Relaxed structures from a DFT study of one Ru atom on free-standing pristine monolayer h-BN

They can include metastable forms and reference structures, such as a clean host or a free molecule. Learned potentials proposed many of the starting structures, and made any amorphous part.

A slab (B36N36Ru, net moment 2 μB), relaxed in r2SCAN+rVV10:
73
Lattice="14.9964 0 0 -7.4982 12.9873 0 0 0 14" pbc="T T F"
N 3.756 0.719 5.84
N 6.253 0.719 5.833
N 8.751 0.719 5.83
N 11.247 0.718 5.832
B 2.514 1.444 5.849
B 5.006 1.441 5.834
B 7.502 1.441 5.832
B 9.999 1.44 5.834
B 12.493 1.44 5.848
N 2.506 2.886 5.826
N 5.004 2.884 5.826
N 7.503 2.883 5.83
N 10.001 2.883 5.838
B -1.25 3.612 5.848
B 1.259 3.613 5.832
B 3.756 3.607 5.822
B 6.254 3.605 5.827
B 8.752 3.605 5.834
B 11.25 3.605 5.844
N 3.754 5.049 5.815
N 6.253 5.048 5.822
N 8.752 5.048 5.831
N 11.251 5.048 5.838
N -1.247 5.051 5.832
N 1.255 5.052 5.817
B -2.497 5.771 5.834
B 0.004 5.772 5.825
B 2.505 5.772 5.815
B 5.004 5.77 5.817
B 7.503 5.769 5.825
B 10.001 5.769 5.834
N -2.496 7.213 5.831
N 0.004 7.214 5.822
N 2.504 7.213 5.813
N 5.003 7.212 5.814
N 7.502 7.212 5.822
N 10.002 7.212 5.83
B -3.746 7.933 5.832
B -1.246 7.935 5.828
B 1.254 7.935 5.818
B 3.753 7.934 5.813
B 6.253 7.933 5.817
B 8.752 7.932 5.827
N -3.745 9.376 5.833
N -1.246 9.377 5.829
N 1.253 9.377 5.82
N 3.752 9.376 5.813
N 6.252 9.375 5.815
N 8.752 9.375 5.827
B -4.994 10.095 5.834
B -2.496 10.098 5.834
B 0.004 10.098 5.826
B 2.503 10.098 5.818
B 5.001 10.095 5.815
B 7.502 10.095 5.822
N -4.993 11.539 5.84
N -2.495 11.541 5.837
N 0.003 11.541 5.829
N 2.502 11.541 5.822
N 5 11.538 5.817
N 7.501 11.538 5.826
B -6.242 12.252 5.849
B -3.744 12.262 5.842
B -1.246 12.263 5.834
B 1.253 12.263 5.828
B 3.751 12.261 5.825
B 6.248 12.255 5.833
N 1.262 0.714 5.865
N 13.74 0.712 5.853
B -0.001 1.443 5.915
N 0.005 2.896 5.853
N 12.5 2.884 5.851
Ru 0.252 1.294 8.187

A slab (B36N36Ru, net moment 2 μB), relaxed in r2SCAN+rVV10:
73
Lattice="14.9964 0 0 -7.4982 12.9873 0 0 0 14" pbc="T T F"
N 1.604 1.163 5.558
B 0.446 1.851 5.77
B 2.567 1.525 6.571
N 0.045 2.885 6.778
N 3.746 0.723 6.974
N 2.543 2.934 7.039
B 1.315 3.641 7.061
B 4.985 1.437 7.19
B -1.254 3.545 7.192
B -3.76 12.29 7.212
N 6.232 0.713 7.339
Ru 0.156 0.77 7.306
N 5.011 2.886 7.269
B 3.772 3.622 7.263
N -1.248 4.998 7.251
N 1.255 5.05 7.287
B -0.007 5.75 7.291
N -2.521 11.541 7.297
B -1.269 12.258 7.348
B 6.253 3.6 7.413
N 11.252 5.015 7.432
N 3.757 5.058 7.432
B -2.5 5.736 7.364
B 2.506 5.769 7.417
N -2.509 7.185 7.384
N -0.016 7.19 7.377
B -3.758 7.918 7.436
B -1.266 7.918 7.384
N -3.765 9.366 7.426
N -1.273 9.363 7.399
B -2.519 10.098 7.375
B 7.479 1.431 7.457
N 12.534 2.823 7.527
N 7.5 2.877 7.467
B 8.752 3.592 7.525
B 11.266 3.566 7.518
N 6.251 5.047 7.5
N 8.749 5.039 7.518
B 5.003 5.772 7.518
B 7.499 5.766 7.54
B 9.999 5.753 7.484
N 2.486 7.204 7.511
N 9.988 7.204 7.493
B 1.231 7.917 7.472
N 1.222 9.359 7.531
B -5.004 10.096 7.511
B -0.025 10.086 7.459
N -4.994 11.549 7.474
N -0.027 11.528 7.457
N 8.719 0.705 7.575
N 10.002 2.866 7.59
N 4.993 7.213 7.609
N 7.493 7.215 7.596
B 3.733 7.921 7.608
B 8.739 7.938 7.567
N 8.728 9.396 7.606
B 1.215 12.249 7.586
B 9.968 1.421 7.674
B 6.241 7.934 7.652
N 3.717 9.356 7.699
N 6.23 9.381 7.748
B 2.465 10.08 7.658
B 7.47 10.111 7.729
N 2.453 11.521 7.724
B -6.222 12.202 7.674
B 4.957 10.073 7.813
N 11.192 0.7 7.873
N 7.461 11.582 7.936
B 3.687 12.243 7.891
B 12.462 1.407 7.959
N 4.923 11.493 7.993
B 6.121 12.243 8.186
N 13.579 0.664 8.443

A slab (B36N36Ru, net moment 2 μB), relaxed in r2SCAN+rVV10:
73
Lattice="14.9964 0 0 -7.4982 12.9873 0 0 0 14" pbc="T T F"
N 13.552 0.859 5.636
B 6.087 12.386 5.809
B 12.339 1.54 6.056
N 11.151 0.757 6.255
N 12.431 2.954 6.274
B -0.322 1.506 6.379
N -0.025 2.887 6.437
B -1.283 3.642 6.388
N 5.012 11.588 6.377
B 3.707 12.305 6.411
B 9.927 1.476 6.525
B 11.193 3.653 6.522
N 9.948 2.918 6.601
N -1.254 5.061 6.567
N 2.507 11.565 6.635
N 8.712 0.737 6.725
N 11.226 5.075 6.697
B -2.504 5.779 6.688
B 0.012 5.76 6.693
B 2.537 10.115 6.733
B 1.245 12.281 6.736
B 1.232 3.556 6.806
B 8.709 3.63 6.833
N 1.249 5.017 6.786
N -2.476 7.205 6.836
N 0.028 7.205 6.756
B -1.221 7.925 6.828
B 1.278 7.934 6.801
N 1.291 9.383 6.78
N 3.806 9.417 6.815
B 0.034 10.098 6.849
B 5.073 10.147 6.839
B 7.467 1.452 6.912
N 7.467 2.897 6.947
N 8.727 5.069 6.947
B 2.498 5.758 6.91
B 9.984 5.785 6.898
N 2.524 7.216 6.873
B 3.775 7.959 6.933
N -1.207 9.365 6.916
N 0.023 11.543 6.869
N 3.733 5.032 7.034
B -3.718 7.913 7.03
B -1.224 12.259 7.034
N 6.239 0.717 7.063
N 2.435 2.816 7.119
B 3.699 3.569 7.114
B 6.214 3.61 7.073
N 6.231 5.059 7.096
B 4.986 5.781 7.075
B 7.481 5.792 7.088
N 5.015 7.245 7.063
N 10.013 7.21 7.059
B -2.449 10.076 7.106
B 4.977 1.424 7.21
N 4.967 2.873 7.16
N 7.5 7.237 7.206
B 6.266 7.994 7.184
N -3.683 9.332 7.206
N 6.293 9.475 7.25
N -2.439 11.518 7.183
B 8.773 7.932 7.251
N 3.752 0.688 7.402
B 2.435 1.357 7.445
B -3.671 12.225 7.432
Ru 6.854 12.865 7.424
N 8.81 9.34 7.503
B -4.907 10.027 7.495
B 7.583 10.11 7.71
N -4.83 11.438 7.692
N 1.309 0.547 7.847
B -6.031 12.11 8.039
N 7.755 11.383 8.364

A slab (B36N36Ru, net moment 2 μB), relaxed in r2SCAN+rVV10:
73
Lattice="14.9964 0 0 -7.4982 12.9873 0 0 0 14" pbc="T T F"
Ru 0.003 0.137 5.797
N 1.636 1.311 5.796
B 0.446 1.994 6.02
B 2.647 1.614 6.757
N 0.084 3.132 6.75
N 13.616 0.47 7.092
B -1.224 3.642 7.144
B -6.406 12.061 7.118
N 3.751 0.755 7.178
N 12.544 2.845 7.233
B 1.318 3.739 7.234
B 12.508 1.373 7.299
N 2.559 2.989 7.257
N -5.067 11.545 7.336
B -3.801 12.292 7.302
B 4.99 1.449 7.491
B 11.284 3.568 7.47
N -1.247 5.054 7.487
N -2.554 11.559 7.52
N 6.233 0.719 7.622
N 11.254 0.688 7.645
N 10.023 2.86 7.595
B 3.771 3.64 7.647
N 11.26 5.019 7.568
B -2.501 5.764 7.592
B -5.038 10.101 7.62
B -2.539 10.114 7.637
B 6.151 12.138 7.634
B -1.288 12.265 7.628
N 8.743 0.707 7.743
B 7.492 1.43 7.704
B 10.005 1.417 7.664
N 5.007 2.889 7.655
N 7.51 2.871 7.742
B 8.768 3.582 7.714
N 1.261 5.092 7.689
B 10.009 5.74 7.716
B -0.007 5.787 7.668
N -2.516 7.209 7.694
B -3.767 7.931 7.712
N -3.784 9.382 7.656
N 7.426 11.425 7.68
B 6.258 3.593 7.796
N 8.759 5.024 7.788
N -0.024 7.219 7.836
N 9.995 7.187 7.774
B -1.275 7.942 7.765
N 8.734 9.347 7.834
N -1.288 9.388 7.76
B -0.035 10.101 7.848
N -0.04 11.542 7.78
B 1.219 12.254 7.83
N 3.75 5.052 7.94
B 7.508 5.742 7.936
B 2.5 5.781 7.933
B 8.747 7.902 7.892
B 7.462 10.016 7.929
B 3.718 12.24 7.88
N 6.254 5.029 7.957
B 5.001 5.751 8.048
N 7.499 7.183 8.025
B 1.223 7.933 7.991
N 1.211 9.376 8.005
N 2.463 11.531 7.965
N 4.94 11.481 8.007
N 2.475 7.21 8.094
B 6.239 7.891 8.144
B 2.465 10.089 8.074
N 4.985 7.185 8.185
B 3.727 7.913 8.184
N 6.222 9.328 8.155
N 3.71 9.353 8.204
B 4.962 10.053 8.156

A slab (B36N36Ru), relaxed in r2SCAN+rVV10:
73
Lattice="14.9964 0 0 -7.4982 12.9873 0 0 0 14" pbc="T T F"
N 1.251 0.726 6.073
N 13.728 0.726 6.074
B 2.502 1.449 6.135
B 12.476 1.449 6.136
B 7.489 10.086 6.135
N 7.489 11.53 6.074
N 3.745 0.72 6.152
N 6.241 0.72 6.166
N 8.738 0.72 6.167
N 11.234 0.72 6.153
B 4.993 1.442 6.162
B 7.489 1.442 6.169
B 9.986 1.442 6.163
B -0.009 1.458 6.159
N -0.009 2.904 6.15
N 2.493 2.889 6.15
N 4.991 2.885 6.165
N 7.489 2.885 6.17
N 9.988 2.885 6.166
N 12.486 2.889 6.152
B -1.258 3.614 6.151
B 1.24 3.614 6.151
B 3.742 3.609 6.16
B 6.24 3.607 6.168
B 8.739 3.607 6.169
B 11.237 3.609 6.161
N 6.24 5.049 6.168
N 8.739 5.049 6.169
N -1.26 5.055 6.157
N 1.242 5.055 6.156
N 3.741 5.051 6.163
N 11.238 5.051 6.164
B -2.509 5.773 6.16
B -0.009 5.774 6.157
B 2.491 5.773 6.16
B 4.99 5.771 6.165
B 7.489 5.77 6.167
B 9.988 5.771 6.166
N -2.508 7.214 6.161
N -0.009 7.216 6.16
N 2.49 7.214 6.161
N 4.989 7.212 6.163
N 7.489 7.213 6.163
N 9.99 7.212 6.163
B -3.757 7.934 6.16
B -1.258 7.936 6.16
B 1.24 7.936 6.16
B 3.739 7.934 6.16
B 6.238 7.933 6.159
B 8.74 7.933 6.159
N -3.754 9.375 6.157
N -1.257 9.378 6.161
N 1.239 9.378 6.162
N 3.736 9.375 6.157
N 6.237 9.374 6.151
N 8.742 9.374 6.15
B -5.001 10.096 6.152
B -2.506 10.098 6.158
B -0.009 10.1 6.162
B 2.488 10.098 6.159
B 4.983 10.096 6.152
N -4.991 11.533 6.151
N -2.503 11.541 6.158
N -0.009 11.542 6.164
N 2.485 11.541 6.159
N 4.973 11.533 6.152
B -6.243 12.256 6.162
B -3.752 12.26 6.153
B -1.257 12.264 6.162
B 1.239 12.264 6.163
B 3.734 12.26 6.154
B 6.226 12.256 6.162
Ru 7.49 12.985 7.927
